Relaxed crystal structures

Hf16Ti6IrNbO48 (Cmmm), relaxed in r2SCANh:
{"group": "Cmmm", "cell": {"a": 13.444, "b": 13.474, "c": 9.417}, "sites": [["Ir", "2a", 0, 0, 0], ["Nb", "2b", 0.5, 0, 0], ["Ti", "4e", 0.25, 0.25, 0], ["Ti", "4h", 0.2519, 0, 0.5], ["Ti", "4j", 0, 0.247, 0.5], ["Hf", "4k", 0, 0, 0.332], ["Hf", "4l", 0, 0.5, 0.3373], ["Hf", "8m", 0.25, 0.25, 0.333], ["Hf", "8o", 0.2465, 0, 0.1685], ["Hf", "8n", 0, 0.2471, 0.1677], ["O", "4g", 0.1517, 0, 0], ["O", "4g", 0.352, 0, 0], ["O", "8p", 0.1019, 0.2505, 0], ["O", "8q", 0.2497, 0.1477, 0.5], ["O", "4j", 0, 0.1032, 0.5], ["O", "4j", 0, 0.3989, 0.5], ["O", "8o", 0.1547, 0, 0.3424], ["O", "8o", 0.3455, 0, 0.3412], ["O", "16r", 0.0954, 0.2512, 0.342], ["O", "16r", 0.2505, 0.1547, 0.1589], ["O", "8n", 0, 0.0982, 0.1673], ["O", "8n", 0, 0.4046, 0.1597]]}

Hf15Ti7WMoO48 (Cmm2), relaxed in r2SCANh:
{"group": "Cmm2", "cell": {"a": 13.419, "b": 13.427, "c": 9.403}, "sites": [["W", "2a", 0, 0, 0.0012], ["Mo", "2a", 0, 0, 0.3359], ["Hf", "2a", 0, 0, 0.659], ["Ti", "2b", 0, 0.5, 0.0004], ["Hf", "2b", 0, 0.5, 0.3342], ["Hf", "2b", 0, 0.5, 0.6653], ["Ti", "4c", 0.25, 0.25, -0.0001], ["Hf", "4c", 0.25, 0.25, 0.3332], ["Hf", "4c", 0.25, 0.25, 0.6669], ["Ti", "4d", 0.2459, 0, 0.4967], ["Hf", "4d", 0.2516, 0, 0.1691], ["Hf", "4d", 0.2539, 0, 0.8286], ["Ti", "4e", 0, 0.2484, 0.5005], ["Hf", "4e", 0, 0.2507, 0.1687], ["Hf", "4e", 0, 0.2514, 0.833], ["O", "4d", 0.1438, 0, -0.0012], ["O", "4d", 0.3512, 0, 0.0002], ["O", "8f", 0.1023, 0.2499, 0.0003], ["O", "8f", 0.2497, 0.1481, 0.5002], ["O", "4e", 0, 0.1056, 0.5013], ["O", "4e", 0, 0.3988, 0.4995], ["O", "4d", 0.1551, 0, 0.3423], ["O", "4d", 0.1547, 0, 0.6583], ["O", "4d", 0.3449, 0, 0.3396], ["O", "4d", 0.3457, 0, 0.6593], ["O", "8f", 0.0956, 0.2512, 0.3412], ["O", "8f", 0.0956, 0.2514, 0.6598], ["O", "8f", 0.2488, 0.1542, 0.1582], ["O", "8f", 0.2491, 0.1541, 0.842], ["O", "4e", 0, 0.0963, 0.1604], ["O", "4e", 0, 0.0959, 0.8365], ["O", "4e", 0, 0.405, 0.158], ["O", "4e", 0, 0.4051, 0.8422]]}

Hf16Ti7IrO47F (Amm2), relaxed in r2SCANh:
{"group": "Amm2", "cell": {"a": 9.394, "b": 13.406, "c": 13.514}, "sites": [["Ir", "2a", 0, 0, 0.002], ["Ti", "2a", 0, 0, 0.4942], ["Ti", "4d", 0, 0.2499, 0.2501], ["Ti", "4e", 0.5, 0.25, -0.0005], ["Ti", "2b", 0.5, 0, 0.2338], ["Ti", "2b", 0.5, 0, 0.7547], ["Hf", "4c", 0.3265, 0, -0.003], ["Hf", "4c", 0.3269, 0, 0.5104], ["Hf", "8f", 0.333, 0.2499, 0.25], ["Hf", "8f", 0.1667, 0.25, 0], ["Hf", "4c", 0.168, 0, 0.2506], ["Hf", "4c", 0.1665, 0, 0.7513], ["O", "4d", 0, 0.1525, 0.0005], ["O", "4d", 0, 0.3532, -0.0003], ["O", "4d", 0, 0.1016, 0.2515], ["O", "4d", 0, 0.1025, 0.7504], ["O", "4e", 0.5, 0.2493, 0.1476], ["O", "4e", 0.5, 0.2488, 0.8523], ["O", "2b", 0.5, 0, 0.0999], ["O", "2b", 0.5, 0, 0.8969], ["F", "2b", 0.5, 0, 0.4018], ["O", "2b", 0.5, 0, 0.6025], ["O", "8f", 0.3415, 0.1549, -0.0002], ["O", "8f", 0.3432, 0.347, -0.001], ["O", "8f", 0.3449, 0.0947, 0.2522], ["O", "8f", 0.3417, 0.0954, 0.749], ["O", "8f", 0.1594, 0.2504, 0.1549], ["O", "8f", 0.1593, 0.251, 0.8452], ["O", "4c", 0.1687, 0, 0.1005], ["O", "4c", 0.1639, 0, 0.901], ["O", "4c", 0.1605, 0, 0.4069], ["O", "4c", 0.1569, 0, 0.5968]]}

BiRhHf16Ti6O48 (Cmmm), relaxed in r2SCANh:
{"group": "Cmmm", "cell": {"a": 13.453, "b": 13.49, "c": 9.451}, "sites": [["Rh", "2a", 0, 0, 0], ["Bi", "2b", 0.5, 0, 0], ["Ti", "4e", 0.25, 0.25, 0], ["Ti", "4h", 0.253, 0, 0.5], ["Ti", "4j", 0, 0.2453, 0.5], ["Hf", "4k", 0, 0, 0.3321], ["Hf", "4l", 0, 0.5, 0.3405], ["Hf", "8m", 0.25, 0.25, 0.3332], ["Hf", "8o", 0.2439, 0, 0.1695], ["Hf", "8n", 0, 0.2457, 0.168], ["O", "4g", 0.1505, 0, 0], ["O", "4g", 0.3468, 0, 0], ["O", "8p", 0.1016, 0.2513, 0], ["O", "8q", 0.2506, 0.1479, 0.5], ["O", "4j", 0, 0.1029, 0.5], ["O", "4j", 0, 0.3983, 0.5], ["O", "8o", 0.1542, 0, 0.3439], ["O", "8o", 0.3448, 0, 0.341], ["O", "16r", 0.0953, 0.2498, 0.3423], ["O", "16r", 0.2493, 0.1549, 0.159], ["O", "8n", 0, 0.0967, 0.1662], ["O", "8n", 0, 0.4017, 0.168]]}

BiRhHf15Ti7O48 (Cmm2), relaxed in r2SCANh:
{"group": "Cmm2", "cell": {"a": 13.417, "b": 13.47, "c": 9.413}, "sites": [["Rh", "2a", 0, 0, -0.0004], ["Hf", "2a", 0, 0, 0.33], ["Hf", "2a", 0, 0, 0.671], ["Ti", "2b", 0, 0.5, -0.0067], ["Bi", "2b", 0, 0.5, 0.3337], ["Hf", "2b", 0, 0.5, 0.6682], ["Ti", "4c", 0.25, 0.25, 0.0002], ["Hf", "4c", 0.25, 0.25, 0.3329], ["Hf", "4c", 0.25, 0.25, 0.6672], ["Ti", "4d", 0.248, 0, 0.5035], ["Hf", "4d", 0.2473, 0, 0.165], ["Hf", "4d", 0.2505, 0, 0.8343], ["Ti", "4e", 0, 0.2444, 0.4993], ["Hf", "4e", 0, 0.248, 0.1672], ["Hf", "4e", 0, 0.2482, 0.8326], ["O", "4d", 0.1514, 0, -0.0016], ["O", "4d", 0.3528, 0, 0.0008], ["O", "8f", 0.102, 0.2506, -0.0001], ["O", "8f", 0.2492, 0.1475, 0.5001], ["O", "4e", 0, 0.1025, 0.5004], ["O", "4e", 0, 0.3977, 0.501], ["O", "4d", 0.1555, 0, 0.3424], ["O", "4d", 0.1551, 0, 0.6582], ["O", "4d", 0.3456, 0, 0.3399], ["O", "4d", 0.3458, 0, 0.6577], ["O", "8f", 0.0953, 0.2508, 0.3422], ["O", "8f", 0.0952, 0.2514, 0.6578], ["O", "8f", 0.2498, 0.1549, 0.1589], ["O", "8f", 0.2507, 0.1548, 0.8408], ["O", "4e", 0, 0.0977, 0.1659], ["O", "4e", 0, 0.0983, 0.8339], ["O", "4e", 0, 0.4043, 0.1598], ["O", "4e", 0, 0.4054, 0.8422]]}

PdPtHf15Ti7O48 (Cmm2), relaxed in r2SCANh:
{"group": "Cmm2", "cell": {"a": 13.372, "b": 13.416, "c": 9.388}, "sites": [["Pt", "2a", 0, 0, 0.001], ["Hf", "2a", 0, 0, 0.3333], ["Hf", "2a", 0, 0, 0.6656], ["Ti", "2b", 0, 0.5, -0.0003], ["Pd", "2b", 0, 0.5, 0.3347], ["Hf", "2b", 0, 0.5, 0.6613], ["Ti", "4c", 0.25, 0.25, 0.0004], ["Hf", "4c", 0.25, 0.25, 0.3329], ["Hf", "4c", 0.25, 0.25, 0.6669], ["Ti", "4d", 0.2521, 0, 0.4999], ["Hf", "4d", 0.254, 0, 0.1678], ["Hf", "4d", 0.2493, 0, 0.8321], ["Ti", "4e", 0, 0.2499, 0.4983], ["Hf", "4e", 0, 0.2527, 0.1683], ["Hf", "4e", 0, 0.2515, 0.833], ["O", "4d", 0.1497, 0, 0.0014], ["O", "4d", 0.3525, 0, -0.0018], ["O", "8f", 0.1018, 0.2514, 0.0007], ["O", "8f", 0.2501, 0.1477, 0.5001], ["O", "4e", 0, 0.1025, 0.4997], ["O", "4e", 0, 0.3992, 0.4954], ["O", "4d", 0.1573, 0, 0.341], ["O", "4d", 0.1551, 0, 0.657], ["O", "4d", 0.3506, 0, 0.3408], ["O", "4d", 0.3457, 0, 0.6587], ["O", "8f", 0.0955, 0.2493, 0.3419], ["O", "8f", 0.0951, 0.2519, 0.6579], ["O", "8f", 0.2509, 0.1548, 0.1585], ["O", "8f", 0.2495, 0.1547, 0.8412], ["O", "4e", 0, 0.0976, 0.1638], ["O", "4e", 0, 0.097, 0.8373], ["O", "4e", 0, 0.4077, 0.1657], ["O", "4e", 0, 0.4055, 0.8415]]}

Hf16Ti6IrAsO48 (Cmmm), relaxed in r2SCAN:
{"group": "Cmmm", "cell": {"a": 13.43, "b": 13.466, "c": 9.393}, "sites": [["Ir", "2a", 0, 0, 0], ["As", "2b", 0.5, 0, 0], ["Ti", "4e", 0.25, 0.25, 0], ["Ti", "4h", 0.2498, 0, 0.5], ["Ti", "4j", 0, 0.2468, 0.5], ["Hf", "4k", 0, 0, 0.329], ["Hf", "4l", 0, 0.5, 0.3358], ["Hf", "8m", 0.25, 0.25, 0.3327], ["Hf", "8o", 0.2505, 0, 0.1678], ["Hf", "8n", 0, 0.2504, 0.1664], ["O", "4g", 0.1537, 0, 0], ["O", "4g", 0.3599, 0, 0], ["O", "8p", 0.1023, 0.2501, 0], ["O", "8q", 0.2479, 0.1477, 0.5], ["O", "4j", 0, 0.1034, 0.5], ["O", "4j", 0, 0.3999, 0.5], ["O", "8o", 0.1551, 0, 0.34], ["O", "8o", 0.3463, 0, 0.3422], ["O", "16r", 0.0954, 0.2539, 0.3413], ["O", "16r", 0.2509, 0.1545, 0.1591], ["O", "8n", 0, 0.1003, 0.1664], ["O", "8n", 0, 0.4088, 0.1473]]}

AuHf15Ti7NbO48 (Cmm2), relaxed in r2SCAN:
{"group": "Cmm2", "cell": {"a": 13.579, "b": 13.489, "c": 9.383}, "sites": [["Nb", "2a", 0, 0, -0.0024], ["Au", "2a", 0, 0, 0.332], ["Hf", "2a", 0, 0, 0.6537], ["Ti", "2b", 0, 0.5, -0.0013], ["Hf", "2b", 0, 0.5, 0.3318], ["Hf", "2b", 0, 0.5, 0.6675], ["Ti", "4c", 0.25, 0.25, 0.0005], ["Hf", "4c", 0.25, 0.25, 0.334], ["Hf", "4c", 0.25, 0.25, 0.6673], ["Ti", "4d", 0.2488, 0, 0.4955], ["Hf", "4d", 0.256, 0, 0.168], ["Hf", "4d", 0.2524, 0, 0.8287], ["Ti", "4e", 0, 0.2532, 0.4987], ["Hf", "4e", 0, 0.252, 0.1683], ["Hf", "4e", 0, 0.2518, 0.8322], ["O", "4d", 0.1482, 0, 0.0016], ["O", "4d", 0.3544, 0, -0.0028], ["O", "8f", 0.1012, 0.2478, 0.0004], ["O", "8f", 0.252, 0.1491, 0.5014], ["O", "4e", 0, 0.1025, 0.4957], ["O", "4e", 0, 0.3973, 0.5006], ["O", "4d", 0.17, 0, 0.343], ["O", "4d", 0.1542, 0, 0.6596], ["O", "4d", 0.3507, 0, 0.3401], ["O", "4d", 0.3481, 0, 0.6635], ["O", "8f", 0.0956, 0.2506, 0.3409], ["O", "8f", 0.0952, 0.2483, 0.6588], ["O", "8f", 0.2517, 0.1546, 0.1583], ["O", "8f", 0.2502, 0.1544, 0.8426], ["O", "4e", 0, 0.0953, 0.1621], ["O", "4e", 0, 0.0953, 0.8383], ["O", "4e", 0, 0.4043, 0.1578], ["O", "4e", 0, 0.404, 0.8412]]}

Hf15Ti7IrNbO48 (Cmm2), relaxed in r2SCANh:
{"group": "Cmm2", "cell": {"a": 13.405, "b": 13.48, "c": 9.373}, "sites": [["Ir", "2a", 0, 0, 0.0001], ["Hf", "2a", 0, 0, 0.3272], ["Hf", "2a", 0, 0, 0.6732], ["Ti", "2b", 0, 0.5, 0.0023], ["Nb", "2b", 0, 0.5, 0.3391], ["Hf", "2b", 0, 0.5, 0.6683], ["Ti", "4c", 0.25, 0.25, 0], ["Hf", "4c", 0.25, 0.25, 0.3326], ["Hf", "4c", 0.25, 0.25, 0.6668], ["Ti", "4d", 0.2491, 0, 0.5018], ["Hf", "4d", 0.2503, 0, 0.167], ["Hf", "4d", 0.2506, 0, 0.8341], ["Ti", "4e", 0, 0.2417, 0.4988], ["Hf", "4e", 0, 0.2507, 0.1675], ["Hf", "4e", 0, 0.2509, 0.8323], ["O", "4d", 0.1526, 0, 0.0001], ["O", "4d", 0.3537, 0, 0.0007], ["O", "8f", 0.1021, 0.2516, 0.0002], ["O", "8f", 0.2496, 0.1472, 0.4996], ["O", "4e", 0, 0.1024, 0.5004], ["O", "4e", 0, 0.4026, 0.4898], ["O", "4d", 0.1557, 0, 0.3418], ["O", "4d", 0.1552, 0, 0.658], ["O", "4d", 0.3501, 0, 0.3406], ["O", "4d", 0.3463, 0, 0.657], ["O", "8f", 0.0955, 0.2501, 0.3427], ["O", "8f", 0.0952, 0.2529, 0.6563], ["O", "8f", 0.2508, 0.1547, 0.1589], ["O", "8f", 0.2501, 0.1548, 0.8405], ["O", "4e", 0, 0.1, 0.1666], ["O", "4e", 0, 0.1002, 0.8335], ["O", "4e", 0, 0.4072, 0.1669], ["O", "4e", 0, 0.4059, 0.8416]]}

BiHf15Ti7IrO48 (Cmm2), relaxed in r2SCANh:
{"group": "Cmm2", "cell": {"a": 13.44, "b": 13.46, "c": 9.407}, "sites": [["Bi", "2a", 0, 0, 0.0009], ["Ir", "2a", 0, 0, 0.3394], ["Hf", "2a", 0, 0, 0.6488], ["Ti", "2b", 0, 0.5, 0.0002], ["Hf", "2b", 0, 0.5, 0.3345], ["Hf", "2b", 0, 0.5, 0.6653], ["Ti", "4c", 0.25, 0.25, 0.0003], ["Hf", "4c", 0.25, 0.25, 0.3334], ["Hf", "4c", 0.25, 0.25, 0.6668], ["Ti", "4d", 0.2448, 0, 0.497], ["Hf", "4d", 0.2529, 0, 0.1692], ["Hf", "4d", 0.2558, 0, 0.8287], ["Ti", "4e", 0, 0.2508, 0.4997], ["Hf", "4e", 0, 0.2521, 0.1698], ["Hf", "4e", 0, 0.2523, 0.8322], ["O", "4d", 0.1553, 0, -0.0015], ["O", "4d", 0.3538, 0, 0.0004], ["O", "8f", 0.1013, 0.2462, 0.001], ["O", "8f", 0.2485, 0.1482, 0.5002], ["O", "4e", 0, 0.1066, 0.4976], ["O", "4e", 0, 0.3989, 0.4995], ["O", "4d", 0.1528, 0, 0.3407], ["O", "4d", 0.1551, 0, 0.6583], ["O", "4d", 0.3448, 0, 0.3423], ["O", "4d", 0.3463, 0, 0.6563], ["O", "8f", 0.0957, 0.2529, 0.3419], ["O", "8f", 0.0954, 0.2516, 0.6591], ["O", "8f", 0.2518, 0.1547, 0.1582], ["O", "8f", 0.2522, 0.1546, 0.8417], ["O", "4e", 0, 0.0966, 0.1793], ["O", "4e", 0, 0.0976, 0.8283], ["O", "4e", 0, 0.4049, 0.1591], ["O", "4e", 0, 0.4052, 0.8419]]}

BiRhHf14Ti8O48 (Cmm2), relaxed in r2SCANh:
{"group": "Cmm2", "cell": {"a": 13.381, "b": 13.433, "c": 9.387}, "sites": [["Ti", "2a", 0, 0, -0.0004], ["Hf", "2a", 0, 0, 0.3418], ["Rh", "2a", 0, 0, 0.6708], ["Ti", "2b", 0, 0.5, -0.0022], ["Bi", "2b", 0, 0.5, 0.3396], ["Hf", "2b", 0, 0.5, 0.6738], ["Ti", "4c", 0.25, 0.25, 0.0056], ["Hf", "4c", 0.25, 0.25, 0.3388], ["Hf", "4c", 0.25, 0.25, 0.6726], ["Ti", "4d", 0.2439, 0, 0.5125], ["Hf", "4d", 0.2495, 0, 0.1721], ["Hf", "4d", 0.2475, 0, 0.8394], ["Ti", "4e", 0, 0.2427, 0.5056], ["Hf", "4e", 0, 0.2473, 0.1726], ["Hf", "4e", 0, 0.246, 0.8367], ["O", "4d", 0.1475, 0, 0.0064], ["O", "4d", 0.3521, 0, 0.0052], ["O", "8f", 0.1019, 0.2496, 0.0049], ["O", "8f", 0.2494, 0.1478, 0.5056], ["O", "4e", 0, 0.1027, 0.5077], ["O", "4e", 0, 0.3975, 0.5072], ["O", "4d", 0.155, 0, 0.3479], ["O", "4d", 0.1518, 0, 0.6641], ["O", "4d", 0.3455, 0, 0.3453], ["O", "4d", 0.344, 0, 0.6654], ["O", "8f", 0.0952, 0.2493, 0.3469], ["O", "8f", 0.0954, 0.251, 0.6639], ["O", "8f", 0.2498, 0.1546, 0.1641], ["O", "8f", 0.2495, 0.1545, 0.8471], ["O", "4e", 0, 0.0948, 0.1655], ["O", "4e", 0, 0.0936, 0.8436], ["O", "4e", 0, 0.4038, 0.1649], ["O", "4e", 0, 0.4044, 0.8476]]}

Hf15Ti7RuWO48 (Cmm2), relaxed in r2SCAN:
{"group": "Cmm2", "cell": {"a": 13.458, "b": 13.488, "c": 9.369}, "sites": [["W", "2a", 0, 0, 0.0015], ["Ru", "2a", 0, 0, 0.3355], ["Hf", "2a", 0, 0, 0.6468], ["Ti", "2b", 0, 0.5, -0.0001], ["Hf", "2b", 0, 0.5, 0.3348], ["Hf", "2b", 0, 0.5, 0.6645], ["Ti", "4c", 0.25, 0.25, -0.0002], ["Hf", "4c", 0.25, 0.25, 0.3332], ["Hf", "4c", 0.25, 0.25, 0.6668], ["Ti", "4d", 0.2448, 0, 0.4941], ["Hf", "4d", 0.2501, 0, 0.1687], ["Hf", "4d", 0.2542, 0, 0.8277], ["Ti", "4e", 0, 0.2478, 0.5], ["Hf", "4e", 0, 0.2528, 0.1691], ["Hf", "4e", 0, 0.2523, 0.8332], ["O", "4d", 0.1449, 0, -0.0017], ["O", "4d", 0.3516, 0, 0.0007], ["O", "8f", 0.102, 0.2499, 0.0004], ["O", "8f", 0.25, 0.1486, 0.5004], ["O", "4e", 0, 0.1067, 0.4963], ["O", "4e", 0, 0.3989, 0.4992], ["O", "4d", 0.1536, 0, 0.3431], ["O", "4d", 0.1534, 0, 0.6592], ["O", "4d", 0.3448, 0, 0.339], ["O", "4d", 0.3462, 0, 0.6596], ["O", "8f", 0.0958, 0.2512, 0.3399], ["O", "8f", 0.0955, 0.2498, 0.6606], ["O", "8f", 0.2486, 0.154, 0.1581], ["O", "8f", 0.2495, 0.1539, 0.842], ["O", "4e", 0, 0.0952, 0.1501], ["O", "4e", 0, 0.0939, 0.8439], ["O", "4e", 0, 0.4047, 0.1582], ["O", "4e", 0, 0.4046, 0.842]]}

Hf15Ti7RuWO48 (Cmm2), relaxed in r2SCANh:
{"group": "Cmm2", "cell": {"a": 13.428, "b": 13.455, "c": 9.359}, "sites": [["W", "2a", 0, 0, 0.0022], ["Ru", "2a", 0, 0, 0.336], ["Hf", "2a", 0, 0, 0.6473], ["Ti", "2b", 0, 0.5, -0.0003], ["Hf", "2b", 0, 0.5, 0.3349], ["Hf", "2b", 0, 0.5, 0.6645], ["Ti", "4c", 0.25, 0.25, -0.0002], ["Hf", "4c", 0.25, 0.25, 0.3332], ["Hf", "4c", 0.25, 0.25, 0.6668], ["Ti", "4d", 0.2445, 0, 0.494], ["Hf", "4d", 0.2503, 0, 0.1689], ["Hf", "4d", 0.2543, 0, 0.8277], ["Ti", "4e", 0, 0.2477, 0.5], ["Hf", "4e", 0, 0.2529, 0.1689], ["Hf", "4e", 0, 0.2522, 0.8331], ["O", "4d", 0.1447, 0, -0.0017], ["O", "4d", 0.3517, 0, 0.0005], ["O", "8f", 0.1022, 0.2501, 0.0003], ["O", "8f", 0.2499, 0.1484, 0.5003], ["O", "4e", 0, 0.1073, 0.4979], ["O", "4e", 0, 0.3988, 0.4993], ["O", "4d", 0.1546, 0, 0.343], ["O", "4d", 0.1537, 0, 0.6589], ["O", "4d", 0.3448, 0, 0.3393], ["O", "4d", 0.346, 0, 0.6595], ["O", "8f", 0.0957, 0.2513, 0.3401], ["O", "8f", 0.0954, 0.2502, 0.6604], ["O", "8f", 0.2485, 0.1541, 0.1579], ["O", "8f", 0.2493, 0.1541, 0.8422], ["O", "4e", 0, 0.0954, 0.1487], ["O", "4e", 0, 0.0937, 0.844], ["O", "4e", 0, 0.4049, 0.1579], ["O", "4e", 0, 0.4047, 0.8422]]}
